Relaxed structures: Fd-3m Si(111) on P213 RuSi(100)

5 cells of Si(111) on 3 of RuSi(100), with [1-21] along [011]; the film is strained by +3.9% and −0.1% in the plane and −0.7% along its normal. The learned potential PET-MAD placed the film on the substrate, for up to three pairs of terminations. DFT then relaxed up to 6 Å on each side of the interface, with the rest of the substrate held and the rest of the film rigid, and the same atoms of each slab alone.

The interface (H5Ru60Si140), relaxed in r2SCAN+rVV10:
205
Lattice="4.7012 4.7012 0 -9.4023 4.7012 0 0 0 61.44" pbc="T T F"
Ru 0.489 2.013 6.933
Ru -4.212 6.714 6.933
Ru 0.489 6.714 6.933
Si -1.817 2.802 6.964
Si -6.518 7.503 6.964
Si -1.817 7.503 6.964
Si -4.279 4.338 7.661
Si 0.423 4.338 7.661
Si -4.279 9.039 7.661
Ru -6.551 5.182 7.815
Ru -1.85 5.182 7.815
Ru 2.851 5.182 7.815
Ru -2.861 2.915 9.148
Ru 1.84 2.915 9.148
Ru -2.861 7.616 9.148
Si -0.424 1.938 9.155
Si -5.126 6.639 9.155
Si -0.424 6.639 9.155
Si -7.449 5.135 10.028
Si -2.748 5.135 10.028
Si 1.954 5.135 10.028
Ru -5.251 4.15 10.167
Ru -0.55 4.15 10.167
Ru -5.251 8.851 10.167
Ru 0.548 1.786 11.387
Ru -4.153 6.488 11.387
Ru 0.548 6.488 11.387
Si -1.935 2.766 11.539
Si 2.766 2.766 11.539
Si -1.935 7.467 11.539
Si -4.288 4.288 12.359
Si 0.413 4.288 12.359
Si -4.288 8.99 12.359
Ru -6.487 5.266 12.511
Ru -1.786 5.266 12.511
Ru 2.915 5.266 12.511
Ru -2.915 2.915 13.732
Ru 1.786 2.915 13.732
Ru -2.915 7.616 13.732
Si -0.413 1.938 13.884
Si -5.114 6.639 13.884
Si -0.413 6.639 13.884
Si -7.465 5.114 14.71
Si -2.763 5.114 14.71
Si 1.938 5.114 14.71
Ru -5.266 4.136 14.862
Ru -0.565 4.136 14.862
Ru 4.136 4.136 14.862
Ru 0.565 1.786 16.083
Ru -4.136 6.487 16.083
Ru 0.565 6.487 16.083
Si -1.938 2.763 16.235
Si 2.763 2.763 16.235
Si -1.938 7.465 16.235
Si -4.288 4.288 17.06
Si 0.413 4.288 17.06
Si -4.288 8.99 17.06
Ru -6.487 5.266 17.212
Ru -1.786 5.266 17.212
Ru 2.915 5.266 17.212
Ru -2.915 2.915 18.433
Ru 1.786 2.915 18.433
Ru -2.915 7.616 18.433
Si -0.413 1.938 18.585
Si -5.114 6.639 18.585
Si -0.413 6.639 18.585
Si -7.465 5.114 19.411
Si -2.763 5.114 19.411
Si 1.938 5.114 19.411
Ru -5.266 4.136 19.563
Ru -0.565 4.136 19.563
Ru 4.136 4.136 19.563
Ru 0.565 1.786 20.784
Ru -4.136 6.487 20.784
Ru 0.565 6.487 20.784
Si -1.938 2.763 20.936
Si 2.763 2.763 20.936
Si -1.938 7.465 20.936
Si -4.288 4.288 21.762
Si 0.413 4.288 21.762
Si -4.288 8.99 21.762
Ru -6.487 5.266 21.913
Ru -1.786 5.266 21.913
Ru 2.915 5.266 21.913
Ru -2.915 2.915 23.134
Ru 1.786 2.915 23.134
Ru -2.915 7.616 23.134
Si -0.413 1.938 23.287
Si -5.114 6.639 23.287
Si -0.413 6.639 23.287
Si -7.466 5.114 24.104
Si -2.766 5.118 24.118
Si 1.933 5.123 24.112
Ru -5.257 4.126 24.25
Ru -5.258 8.838 24.24
Ru -0.568 4.136 24.261
Ru 0.556 1.816 25.475
Ru -4.166 6.485 25.487
Ru 0.542 6.488 25.484
Si -1.977 2.795 25.638
Si 2.767 2.777 25.624
Si -1.958 7.473 25.637
Si -4.27 8.968 26.423
Si -4.311 4.259 26.485
Si 0.437 4.274 26.461
Ru -6.55 5.223 26.499
Ru 2.919 5.26 26.526
Ru -1.819 5.276 26.57
Si -0.387 1.938 27.899
Ru -2.927 2.823 27.865
Ru 1.882 2.807 27.909
Ru -3.026 7.522 27.935
Si -5.162 6.524 27.997
Si -0.48 6.618 28.103
Si -7.684 5.229 28.606
Si 1.716 5.183 28.58
Si -2.933 5.131 28.689
Ru -0.496 4.229 28.9
Ru -5.419 4.257 28.924
Ru 4.139 4.475 29.083
Si -1.416 1.804 30.224
Si -3.182 8.068 30.332
Si 2.31 2.564 30.397
Si -4.039 4.375 30.806
Si -0.465 5.598 30.76
Si -6.397 5.087 31.117
Si 0.208 3.233 31.201
Si -5.389 8.557 31.338
Si -3.396 2.238 31.465
Si -2.615 6.091 31.509
Si -6.347 5.12 33.544
Si 0.189 3.282 33.595
Si 3.997 4.215 33.645
Si -3.503 2.294 33.773
Si -2.628 6.107 33.808
Si 0.888 1.099 34.373
Si -5.701 2.982 34.432
Si 1.804 4.812 34.426
Si -4.821 6.723 34.428
Si -1.949 3.915 34.452
Si 0.872 1.086 36.782
Si -5.709 2.967 36.782
Si -1.948 3.907 36.782
Si 1.813 4.847 36.782
Si -4.769 6.728 36.782
Si -1.306 1.728 37.54
Si 2.455 2.668 37.54
Si -4.127 4.548 37.54
Si -0.366 5.489 37.54
Si -3.186 8.309 37.54
Si -1.321 1.713 39.895
Si 2.439 2.653 39.895
Si -4.142 4.534 39.895
Si -0.381 5.474 39.895
Si -3.202 8.295 39.895
Si -3.5 2.354 40.653
Si 0.261 3.295 40.653
Si 4.022 4.235 40.653
Si -6.321 5.175 40.653
Si -2.559 6.115 40.653
Si -3.515 2.34 43.008
Si 0.246 3.28 43.008
Si 4.007 4.221 43.008
Si -6.336 5.161 43.008
Si -2.575 6.101 43.008
Si 0.888 1.101 43.766
Si -5.694 2.981 43.766
Si -1.933 3.921 43.766
Si 1.828 4.862 43.766
Si -4.753 6.742 43.766
Si 0.872 1.086 46.121
Si -5.709 2.967 46.121
Si -1.948 3.907 46.121
Si 1.813 4.847 46.121
Si -4.769 6.728 46.121
Si -1.306 1.728 46.879
Si 2.455 2.668 46.879
Si -4.127 4.548 46.879
Si -0.366 5.489 46.879
Si -3.186 8.309 46.879
Si -1.302 1.741 49.23
Si 2.459 2.681 49.23
Si -4.123 4.562 49.23
Si -0.362 5.502 49.23
Si -3.183 8.322 49.23
Si -3.478 2.386 49.985
Si 0.283 3.326 49.985
Si 4.043 4.266 49.985
Si -6.299 5.206 49.985
Si -2.538 6.147 49.985
Si -3.482 2.393 52.337
Si 0.279 3.333 52.337
Si 4.039 4.274 52.337
Si -6.303 5.214 52.337
Si -2.542 6.154 52.337
Si 0.924 1.159 53.064
Si -5.658 3.039 53.064
Si -1.897 3.979 53.064
Si 1.864 4.92 53.064
Si -4.717 6.8 53.064
H 0.931 1.169 54.559
H -5.65 3.049 54.559
H -1.889 3.989 54.559
H 1.872 4.929 54.559
H -4.71 6.81 54.559

The strained slab of Fd-3m Si(111) alone (H5Si80), relaxed in r2SCAN+rVV10:
85
Lattice="4.7012 4.7012 0 -9.4023 4.7012 0 0 0 38.4" pbc="T T F"
Si -1.418 1.646 7.298
Si 2.344 2.586 7.296
Si -4.238 4.467 7.297
Si -0.478 5.406 7.298
Si -3.298 8.228 7.297
Si -3.593 2.292 7.86
Si 0.169 3.232 7.86
Si 3.93 4.173 7.861
Si -6.413 5.113 7.861
Si -2.652 6.053 7.862
Si -3.558 2.331 10.242
Si 0.203 3.272 10.242
Si 3.964 4.212 10.243
Si -6.379 5.152 10.242
Si -2.617 6.092 10.244
Si 0.847 1.095 10.988
Si -5.734 2.976 10.988
Si -1.974 3.915 10.988
Si 1.787 4.856 10.989
Si -4.795 6.736 10.988
Si 0.842 1.091 13.353
Si -5.74 2.971 13.353
Si -1.979 3.912 13.353
Si 1.782 4.852 13.353
Si -4.8 6.732 13.353
Si -1.336 1.732 14.112
Si 2.425 2.672 14.112
Si -4.157 4.553 14.112
Si -0.396 5.493 14.112
Si -3.217 8.314 14.112
Si -1.352 1.718 16.466
Si 2.409 2.658 16.466
Si -4.173 4.538 16.466
Si -0.412 5.479 16.466
Si -3.232 8.299 16.466
Si -3.53 2.359 17.225
Si 0.231 3.299 17.225
Si 3.992 4.239 17.225
Si -6.351 5.18 17.225
Si -2.59 6.12 17.225
Si -3.546 2.345 19.579
Si 0.215 3.285 19.579
Si 3.976 4.225 19.579
Si -6.367 5.165 19.579
Si -2.606 6.105 19.579
Si 0.858 1.105 20.338
Si -5.724 2.986 20.338
Si -1.963 3.926 20.338
Si 1.798 4.866 20.338
Si -4.784 6.747 20.338
Si 0.842 1.091 22.692
Si -5.74 2.971 22.692
Si -1.979 3.912 22.692
Si 1.782 4.852 22.692
Si -4.8 6.732 22.692
Si -1.336 1.732 23.45
Si 2.425 2.672 23.45
Si -4.157 4.553 23.45
Si -0.396 5.493 23.45
Si -3.217 8.314 23.45
Si -1.333 1.745 25.801
Si 2.428 2.686 25.801
Si -4.154 4.566 25.801
Si -0.393 5.506 25.801
Si -3.213 8.327 25.801
Si -3.509 2.39 26.556
Si 0.252 3.33 26.556
Si 4.013 4.271 26.556
Si -6.33 5.211 26.556
Si -2.569 6.151 26.556
Si -3.513 2.398 28.909
Si 0.248 3.338 28.909
Si 4.009 4.278 28.909
Si -6.334 5.218 28.909
Si -2.573 6.159 28.909
Si 0.894 1.163 29.635
Si -5.688 3.043 29.635
Si -1.927 3.984 29.635
Si 1.834 4.924 29.635
Si -4.748 6.804 29.635
H 0.901 1.173 31.131
H -5.681 3.054 31.131
H -1.92 3.994 31.131
H 1.841 4.934 31.131
H -4.74 6.814 31.131
